Relaxed surfaces of Mn2Fe2Sb2B (I4/m)

Miller indices refer to the conventional cell with roughly a = 9.8 Å, c = 4.3 Å. A slab's termination, or an adsorbate's site, needn't be the most stable one. Unless it was free, the lattice is the bulk crystal's, which may come from another functional.

A (110) slab (4 B, 8 Fe, 8 Mn and 8 Sb atoms, net moment 43.1 μB), relaxed in r2SCAN:
28
Lattice="4.3033 0 0 2.1516 6.9223 0 0 0 28.1325" pbc="T T F"
Sb 2.152 6.132 7.14
Mn 4.303 6.236 8.756
Sb 4.303 3.491 8.901
Fe 4.303 0.854 9.048
Fe 2.152 5.218 9.823
Mn 2.152 1.918 9.866
B 1.199 0.018 10.626
B 3.105 0.018 10.626
Mn 4.303 5.063 11.286
Fe 4.303 1.756 11.359
Sb 2.152 3.486 12.004
Fe 2.152 6.173 12.348
Mn 2.152 0.759 12.479
Sb 4.303 5.471 14.049
Sb 4.303 1.451 14.084
Mn 2.152 6.163 15.654
Fe 2.152 0.749 15.785
Sb 2.152 3.436 16.129
Mn 4.303 1.859 16.847
Fe 4.303 5.167 16.774
B 3.105 6.904 17.506
B 5.502 6.904 17.506
Fe 2.152 1.705 18.31
Mn 2.152 5.004 18.267
Fe 4.303 6.069 19.085
Sb 4.303 3.431 19.231
Mn 4.303 0.686 19.376
Sb 2.152 0.79 20.993

A (001) slab (10 B, 20 Fe, 20 Mn and 20 Sb atoms, net moment 110.4 μB), relaxed in r2SCAN:
70
Lattice="9.7896 0 0 0 9.7896 0 0 0 25.2035" pbc="T T F"
B 0 0 7.712
Sb 6.546 1.734 7.988
Sb 1.734 3.244 7.988
Sb 8.055 6.546 7.988
Sb 3.244 8.055 7.988
Mn 1.862 0.583 8.349
Mn 9.206 1.862 8.349
Mn 0.583 7.927 8.349
Mn 7.927 9.206 8.349
Fe 4.327 3.088 8.451
Fe 6.702 4.327 8.451
Fe 3.088 5.462 8.451
Fe 5.462 6.702 8.451
B 4.895 4.895 9.507
B 0 0 9.555
Sb 3.62 1.289 10.389
Sb 8.501 3.62 10.389
Sb 1.289 6.169 10.389
Sb 6.169 8.501 10.389
Fe 8.017 0.862 10.479
Fe 0.862 1.773 10.479
Mn 5.79 3.107 10.474
Mn 3.107 3.999 10.474
Mn 6.682 5.79 10.474
Mn 3.999 6.682 10.474
Fe 8.928 8.017 10.479
Fe 1.773 8.928 10.479
B 4.895 4.895 11.435
B 0 0 11.486
Mn 1.859 0.658 12.602
Sb 6.433 1.531 12.602
Mn 9.131 1.859 12.602
Fe 4.294 3.094 12.602
Sb 1.531 3.357 12.602
Fe 6.696 4.294 12.602
Fe 3.094 5.496 12.602
Sb 8.259 6.433 12.602
Fe 5.496 6.696 12.602
Mn 0.658 7.93 12.602
Sb 3.357 8.259 12.602
Mn 7.93 9.131 12.602
B 0 0 13.718
B 4.895 4.895 13.769
Fe 8.017 0.862 14.725
Fe 0.862 1.773 14.725
Mn 5.79 3.107 14.729
Mn 3.107 3.999 14.729
Mn 6.682 5.79 14.729
Mn 3.999 6.682 14.729
Fe 8.928 8.017 14.725
Fe 1.773 8.928 14.725
Sb 3.62 1.289 14.814
Sb 8.501 3.62 14.814
Sb 1.289 6.169 14.814
Sb 6.169 8.501 14.814
B 0 0 15.648
B 4.895 4.895 15.697
Fe 4.327 3.088 16.753
Fe 6.702 4.327 16.753
Fe 3.088 5.462 16.753
Fe 5.462 6.702 16.753
Mn 1.862 0.583 16.854
Mn 9.206 1.862 16.854
Mn 0.583 7.927 16.854
Mn 7.927 9.206 16.854
Sb 6.546 1.734 17.216
Sb 1.734 3.244 17.216
Sb 8.055 6.546 17.216
Sb 3.244 8.055 17.216
B 0 0 17.491

A (301) slab (8 B, 16 Fe, 16 Mn and 16 Sb atoms, net moment 90.5 μB), relaxed in r2SCAN:
56
Lattice="9.4648 0 0 4.4021 8.3788 0 0 0 24.9829" pbc="T T F"
Sb 7.164 0.48 7.183
Fe 9.825 1.113 7.456
Mn 4.343 0.445 7.97
Fe 6.351 7.631 8.13
B 2.252 1.285 8.327
Sb 11.426 5.255 8.321
Sb 5.216 5.164 8.398
Mn 13.338 7.38 8.577
Mn 3.566 3.038 8.915
Fe 10.505 2.75 9.239
B 0.894 0.577 9.449
Mn 8.282 1.341 9.458
Sb 8.394 6.682 9.598
Fe 11.141 7.597 9.791
Sb 5.594 1.671 10.058
Fe 2.906 0.838 10.265
Fe 3.506 5.762 10.621
Mn 5.749 7.084 10.564
B 13.105 7.933 10.723
Sb 8.467 3.479 10.887
Mn 10.445 5.422 10.998
Sb 2.522 3.225 11.446
Mn 10.019 1.228 11.518
Mn 9.586 7.901 11.817
Fe 7.45 0.878 11.87
B 11.694 7.06 11.864
Sb 5.459 4.972 12.227
Fe 8.152 5.793 12.252
Fe 4.248 7.418 12.731
Sb 6.94 8.239 12.756
Fe 10.012 3.955 13.113
B 10.171 6.151 13.119
Mn 2.813 5.31 13.165
Sb 5.476 1.607 13.537
Mn 7.444 3.604 13.465
Mn 11.419 7.789 13.985
Sb 8.995 1.354 14.096
B 8.76 5.278 14.26
Mn 6.651 6.127 14.418
Fe 8.894 7.449 14.362
Fe 5.091 3.994 14.718
Sb 2.404 3.162 14.925
Fe 10.724 5.614 15.192
Sb 4.006 6.529 15.385
Mn 9.18 3.491 15.525
B 7.103 4.255 15.534
Fe 6.958 2.082 15.744
Mn 4.432 1.794 16.068
Mn 8.526 5.831 16.406
Sb 7.183 8.047 16.585
B 5.745 3.547 16.656
Sb 10.439 7.956 16.661
Fe 6.049 5.58 16.852
Mn 3.655 4.387 17.013
Fe 7.637 3.72 17.527
Sb 10.299 4.353 17.8

A (321) slab (10 B, 20 Fe, 20 Mn and 20 Sb atoms, net moment 111.8 μB), relaxed in r2SCAN:
70
Lattice="7.249 0 0 -3.1932 12.3878 0 0 0 27.3759" pbc="T T F"
Sb 6.355 1.588 7.275
Sb 1.473 10.685 7.385
Fe 4.033 11.449 7.727
Fe -0.843 11.56 8.769
Mn -0.16 9.126 8.903
B -2.24 9.986 8.851
Mn 0.82 1.151 9.119
Mn 4.591 7.845 9.344
Mn 5.614 0.044 9.427
Sb 4.972 5.033 9.396
Sb 3.342 1.767 9.512
Fe 3.005 9.912 9.462
B -2.749 11.497 9.838
Fe 6.041 2.506 9.883
Sb 0.789 10.817 10.847
Sb -0.448 7.289 10.902
Fe -1.778 9.838 10.884
B 6.97 0.914 10.993
Fe 1.121 2.556 11.18
Mn 1.799 0.061 11.288
Mn -0.518 4.518 11.286
Mn 4.303 3.368 11.609
Sb 3.229 8.355 11.623
Mn 3.385 11.199 11.73
Fe 4.921 0.859 11.762
Sb 2.055 5.005 11.797
B 6.35 2.498 12.04
Fe 4.648 5.881 12.042
Fe 0.109 0.887 13.141
Sb 2.713 1.794 13.214
B 5.651 4.295 13.195
Mn -1.853 8.006 13.333
Fe -0.204 5.983 13.372
Sb -1.758 10.815 13.391
Mn 0.47 3.466 13.555
Mn 2.947 6.758 13.821
Mn 5.27 2.218 14.043
Fe 3.621 4.241 14.004
Sb 1.982 11.797 13.985
B 5.015 5.929 14.181
Sb 0.704 8.429 14.162
Fe 3.308 9.336 14.235
Fe 6.018 4.343 15.334
B 4.316 7.725 15.336
Sb 1.362 5.219 15.579
Fe -1.504 9.364 15.613
Mn 4.088 11.412 15.646
Sb 0.188 1.868 15.753
Mn -0.886 6.856 15.767
Mn 3.935 5.705 16.09
Mn 1.618 10.162 16.088
Fe 2.296 7.667 16.196
B 3.696 9.31 16.383
Fe 5.195 0.386 16.492
Sb 3.865 2.935 16.474
Sb -0.565 11.795 16.529
Fe 4.625 7.717 17.493
B 2.973 11.115 17.538
Fe 0.412 0.311 17.914
Sb 0.075 8.457 17.864
Mn -2.196 10.18 17.949
Mn 6.076 2.379 18.032
Sb 5.694 5.191 17.98
Mn 2.597 9.072 18.257
B 5.657 0.238 18.525
Mn 3.577 1.097 18.473
Fe 1.067 11.051 18.606
Fe 3.44 11.162 19.649
Sb -1.25 11.926 19.991
Sb 4.311 8.636 20.101

A (121) slab (8 B, 16 Fe, 16 Mn and 16 Sb atoms, net moment 89.6 μB), relaxed in r2SCAN:
56
Lattice="7.249 0 0 1.9159 9.2689 0 0 0 26.9162" pbc="T T F"
Sb 3.92 6.739 7.178
Mn 8.571 7.62 7.571
Sb 0.295 0.992 7.786
Fe 5.541 4.982 8.436
B 7.542 5.82 8.41
Fe 7.812 3.676 8.612
Mn 6.099 7.375 8.774
Mn 2.323 5.585 9.011
Fe 2.877 8.068 9.542
Fe 7.723 9.215 9.504
Sb 5.665 2.67 9.69
B 8.127 7.107 9.699
Sb 3.221 0.334 10.033
Mn 7.134 5.247 10.439
Mn 0.647 1.178 10.536
Sb 4.549 6.145 10.622
Sb 2.076 3.594 10.759
B 8.846 8.601 11.281
Fe 6.811 7.686 11.365
Fe 1.982 6.429 11.475
Mn 5.477 0.919 11.878
Mn 3.654 8.369 12.023
Fe 7.172 2.826 12.396
Fe 2.322 1.558 12.531
B 0.301 0.675 12.689
Sb 7.14 5.608 13.075
Sb 4.606 3.129 13.23
Mn 8.443 8.062 13.382
Mn 1.999 3.939 13.534
Sb 5.836 8.873 13.686
Sb 3.302 6.394 13.841
B 0.977 2.058 14.228
Fe 6.204 1.175 14.385
Fe 3.27 9.176 14.52
Mn 6.789 3.633 14.893
Mn 3.049 1.813 15.038
Fe 1.211 5.573 15.441
B 1.597 3.401 15.635
Fe 3.631 4.316 15.551
Sb 8.366 8.408 16.158
Sb 5.893 5.857 16.294
Mn 0.631 1.554 16.381
Mn 3.308 6.755 16.477
Sb 5.306 2.399 16.883
Sb 2.861 0.063 17.226
B 2.315 4.895 17.217
Fe 2.72 2.787 17.413
Fe 7.565 3.934 17.374
Mn 8.119 6.417 17.906
Mn 4.343 4.626 18.142
Fe 2.63 8.325 18.304
B 2.9 6.182 18.506
Fe 4.901 7.02 18.48
Sb 0.982 1.741 19.13
Mn 1.871 4.382 19.345
Sb 6.523 5.262 19.739

A (141) slab (10 B, 20 Fe, 20 Mn and 20 Sb atoms, net moment 110.6 μB), relaxed in r2SCAN:
70
Lattice="9.4648 0 0 -2.128 10.4798 0 0 0 25.7726" pbc="T T F"
Sb 6.668 7.266 7.244
Fe 3.98 6.555 7.672
Sb 5.684 0.452 7.765
Fe 2.385 8.486 7.937
Mn -0.012 7.285 8.045
Mn 4.848 8.817 8.332
B 2.092 6.553 8.57
Sb 0.36 9.758 9.088
Sb 2.497 2.76 9.512
Mn 0.79 4.962 9.526
B 3.47 7.49 9.514
Fe 7.095 8.846 9.522
Sb 8.57 2.771 9.6
Mn 5.563 6.745 9.666
Fe 3.337 5.339 9.762
Fe 7.473 0.312 9.872
Mn 0.567 0.714 10.22
Mn 3.008 9.562 10.185
Sb -1.209 6.55 10.377
Fe 1.458 7.438 10.365
B 5.137 8.747 10.486
Sb 5.488 1.537 11.244
B 6.567 9.84 11.372
Fe 2.791 0.739 11.505
Sb 5.397 5.012 11.563
Mn -0.794 9.045 11.585
Mn 3.831 7.32 11.674
Fe 0.922 2.723 11.835
Fe 6.39 7.732 11.947
Sb 1.887 5.37 12.027
Mn 8.166 1.42 12.081
Mn 3.452 3.125 12.167
Fe 4.564 9.731 12.299
B 0.792 0.612 12.428
Sb 1.875 8.959 12.585
Sb 8.396 3.884 13.188
B 2.142 1.751 13.345
Fe 5.708 3.111 13.473
Mn 6.819 9.718 13.605
Mn 4.233 0.943 13.692
Sb -1.08 7.472 13.746
Fe 3.882 5.111 13.825
Fe -0.115 10.12 13.938
Mn 6.441 5.523 14.098
Mn 1.6 3.798 14.188
Sb 4.875 7.831 14.21
Fe 0.144 1.624 14.268
B 3.704 3.003 14.4
Sb 6.911 0.826 14.528
B 5.134 4.096 15.286
Fe -0.651 5.405 15.408
Sb 2.015 6.293 15.395
Mn 2.367 1.649 15.552
Mn 7.263 3.28 15.588
Fe 4.927 2.051 15.901
Fe 6.934 7.503 16.01
Mn 4.708 6.098 16.107
Mn 0.017 7.881 16.246
Sb 1.702 10.071 16.172
Fe 3.177 3.997 16.25
B 6.801 5.353 16.259
Sb -1.69 10.082 16.261
Sb 0.447 3.085 16.685
B 8.18 6.29 17.203
Mn 5.424 4.026 17.441
Mn 0.818 5.558 17.728
Fe 7.887 4.357 17.836
Sb 6.716 1.911 18.007
Fe 6.291 6.287 18.1
Sb 3.603 5.576 18.529

A (100) slab (6 B, 12 Fe, 12 Mn and 12 Sb atoms, net moment 62.9 μB), relaxed in r2SCAN:
42
Lattice="4.3033 0 0 0 9.7896 0 0 0 30.9754" pbc="T T F"
Sb 0 8.395 7.438
Sb 0 3.164 9.004
Fe 2.152 9.022 8.981
Mn 0 0.63 9.052
Fe 2.152 1.726 9.948
Mn 0 8.05 10.029
B 1.203 9.757 10.755
B 3.1 9.757 10.755
Mn 0 1.783 11.428
Fe 2.152 7.944 11.447
Sb 0 6.24 11.874
Sb 2.152 3.444 11.974
Fe 2.152 0.731 12.544
Mn 0 9.01 12.516
Mn 2.152 5.623 13.645
Fe 0 4.164 13.683
Sb 0 1.438 14.1
Sb 2.152 8.319 14.1
Mn 2.152 3.112 14.74
Fe 0 6.675 14.715
B 1.004 4.895 15.488
B 3.299 4.895 15.488
Mn 2.152 6.678 16.235
Fe 0 3.115 16.26
Sb 2.152 1.47 16.876
Sb 0 8.351 16.875
Mn 2.152 4.167 17.33
Fe 0 5.626 17.293
Fe 2.152 9.058 18.431
Mn 0 0.779 18.46
Sb 2.152 6.345 19.002
Sb 0 3.55 19.101
Fe 2.152 1.845 19.529
Mn 0 8.006 19.547
B 1.203 0.033 20.22
B 3.1 0.033 20.22
Mn 0 1.74 20.946
Fe 2.152 8.064 21.027
Mn 0 9.16 21.923
Fe 2.152 0.767 21.994
Sb 0 6.626 21.972
Sb 0 1.394 23.537

A (001) slab (10 B, 20 Fe, 20 Mn and 20 Sb atoms, net moment 112.5 μB), relaxed in r2SCAN with the first 28 atoms held:
70
Lattice="9.7896 0 0 0 9.7896 0 0 0 24.045" pbc="T T F"
Fe 7.984 0.715 10.45
Sb 3.459 1.442 10.45
Fe 0.715 1.806 10.45
Mn 5.641 3.107 10.45
Sb 8.348 3.459 10.45
Mn 3.107 4.149 10.45
Mn 6.683 5.641 10.45
Sb 1.442 6.331 10.45
Mn 4.149 6.683 10.45
Fe 9.074 7.984 10.45
Sb 6.331 8.348 10.45
Fe 1.806 9.074 10.45
B 0 0 11.443
B 4.895 4.895 11.609
Mn 1.788 0.746 12.602
Sb 6.337 1.436 12.602
Mn 9.044 1.788 12.602
Fe 4.179 3.089 12.602
Sb 1.436 3.453 12.602
Fe 6.701 4.179 12.602
Fe 3.089 5.61 12.602
Sb 8.353 6.337 12.602
Fe 5.61 6.701 12.602
Mn 0.746 8.002 12.602
Sb 3.453 8.353 12.602
Mn 8.002 9.044 12.602
B 4.895 4.895 13.595
B 0 0 13.76
B 0 0 7.646
B 4.895 4.895 7.729
Sb 6.439 1.616 8.073
Sb 1.616 3.351 8.073
Sb 8.173 6.439 8.073
Sb 3.351 8.173 8.073
Mn 1.826 0.68 8.307
Mn 9.109 1.826 8.307
Mn 0.68 7.964 8.307
Mn 7.964 9.109 8.307
Fe 4.237 3.117 8.365
Fe 6.673 4.237 8.365
Fe 3.117 5.552 8.365
Fe 5.552 6.673 8.365
B 0 0 9.499
B 4.895 4.895 9.568
Fe 8.005 0.832 14.74
Fe 0.832 1.784 14.74
Mn 5.733 3.059 14.683
Mn 3.059 4.056 14.683
Mn 6.73 5.733 14.683
Mn 4.056 6.73 14.683
Fe 8.958 8.005 14.74
Fe 1.784 8.958 14.74
Sb 3.559 1.37 14.797
Sb 8.419 3.559 14.797
Sb 1.37 6.23 14.797
Sb 6.23 8.419 14.797
B 4.895 4.895 15.523
B 0 0 15.734
Mn 1.893 0.593 16.847
Mn 9.196 1.893 16.847
Mn 0.593 7.897 16.847
Mn 7.897 9.196 16.847
Fe 4.363 3.257 16.853
Fe 6.532 4.363 16.853
Fe 3.257 5.427 16.853
Fe 5.427 6.532 16.853
Sb 6.524 1.731 17.243
Sb 1.731 3.266 17.243
Sb 8.059 6.524 17.243
Sb 3.266 8.059 17.243

A (211) slab (8 B, 16 Fe, 16 Mn and 16 Sb atoms, net moment 90.9 μB), relaxed in r2SCAN:
56
Lattice="7.249 0 0 -1.9159 9.2689 0 0 0 26.9197" pbc="T T F"
Sb 4.028 5.497 7.166
Fe -0.649 6.207 7.683
Sb -1.643 8.795 7.763
Mn 2.397 3.657 8.294
Mn -0.095 2.298 8.423
B 0.31 4.518 8.442
Fe 1.713 6.048 8.747
Fe 5.557 4.289 9.005
Mn 4.968 6.726 9.548
Mn 0.158 7.922 9.488
Sb 2.122 1.409 9.812
B -0.213 5.76 9.759
Sb 2.72 8.251 10.083
Fe 0.762 3.891 10.375
Sb 3.336 4.813 10.597
Fe 5.315 9.033 10.571
Sb 5.785 2.257 10.754
B -0.933 7.22 11.281
Mn 1.141 6.337 11.392
Mn 5.935 5.006 11.521
Fe 0.443 8.819 11.857
Fe 4.29 6.973 12.049
Mn 0.701 1.507 12.343
Mn 5.531 0.169 12.515
B -1.579 8.567 12.711
Sb 0.779 4.222 13.049
Sb 3.284 1.719 13.236
Fe -0.532 6.722 13.365
Fe 5.865 2.547 13.555
Sb 2.049 7.55 13.683
Sb 4.554 5.047 13.87
B 6.912 0.702 14.208
Mn -0.198 9.1 14.404
Mn 4.633 7.761 14.577
Fe 1.043 2.296 14.871
Fe 4.89 0.45 15.063
Mn -0.602 4.263 15.399
Mn 4.192 2.932 15.528
B 6.266 2.049 15.639
Sb -0.452 7.012 16.165
Fe 0.018 0.236 16.349
Sb 1.997 4.456 16.323
Fe 4.571 5.378 16.545
Sb 2.613 1.018 16.837
Sb 3.211 7.859 17.108
B 5.546 3.509 17.161
Mn 5.175 1.347 17.432
Mn 0.365 2.543 17.372
Fe -0.224 4.98 17.915
Fe 3.62 3.221 18.172
B 5.023 4.751 18.477
Mn 5.428 6.971 18.496
Mn 2.936 5.611 18.625
Sb 6.976 0.474 19.157
Fe 5.982 3.062 19.237
Sb 1.305 3.772 19.754

A (130) slab (8 B, 16 Fe, 16 Mn and 16 Sb atoms, net moment 84.3 μB), relaxed in r2SCAN with the first 30 atoms held:
56
Lattice="4.3033 0 0 2.1516 15.4787 0 0 0 29.2102" pbc="T T F"
Fe 2.152 10.537 11.448
Fe 4.303 14.229 11.57
Fe 2.152 1.487 11.808
Mn 4.303 9.145 11.894
Sb 4.303 6.466 12.416
Sb 4.303 11.742 12.783
Mn 2.152 13.547 12.915
B 1.158 0 13.057
B 3.145 0 13.057
Mn 4.303 1.932 13.2
Sb 2.152 3.737 13.331
Sb 2.152 9.013 13.699
Mn 2.152 6.334 14.221
Fe 4.303 13.992 14.307
Fe 2.152 1.25 14.544
Fe 4.303 4.942 14.666
Fe 4.303 7.678 14.903
Mn 2.152 15.336 14.989
Sb 2.152 12.657 15.512
Sb 4.303 2.454 15.879
Mn 2.152 4.259 16.011
B 0.993 6.191 16.153
B 3.31 6.191 16.153
Mn 2.152 8.124 16.295
Sb 4.303 9.928 16.427
Sb 4.303 15.204 16.794
Mn 4.303 12.525 17.317
Fe 4.303 4.705 17.403
Fe 4.303 7.441 17.64
Fe 2.152 11.133 17.762
Sb 4.303 11.705 7.344
Sb 4.303 6.913 7.354
Mn 4.303 9.344 8.236
Fe 2.152 7.992 8.616
Fe 2.152 10.718 8.72
Mn 4.303 7.389 9.931
B 3.103 9.272 10.02
B 5.504 9.272 10.02
Mn 4.303 11.278 10.095
Sb 2.152 13.148 10.077
Sb 4.303 2.546 10.503
Mn 4.303 0.088 11.214
Fe 2.152 7.79 11.292
Fe 2.152 13.881 17.918
Mn 2.152 6.103 17.996
Sb 2.152 3.645 18.708
Sb 2.152 8.522 19.133
Mn 4.303 10.392 19.116
B 3.103 12.398 19.191
B 5.504 12.398 19.191
Mn 4.303 14.281 19.279
Fe 2.152 10.952 20.49
Fe 2.152 13.678 20.595
Mn 4.303 12.326 20.974
Sb 4.303 9.965 21.866
Sb 4.303 14.757 21.856
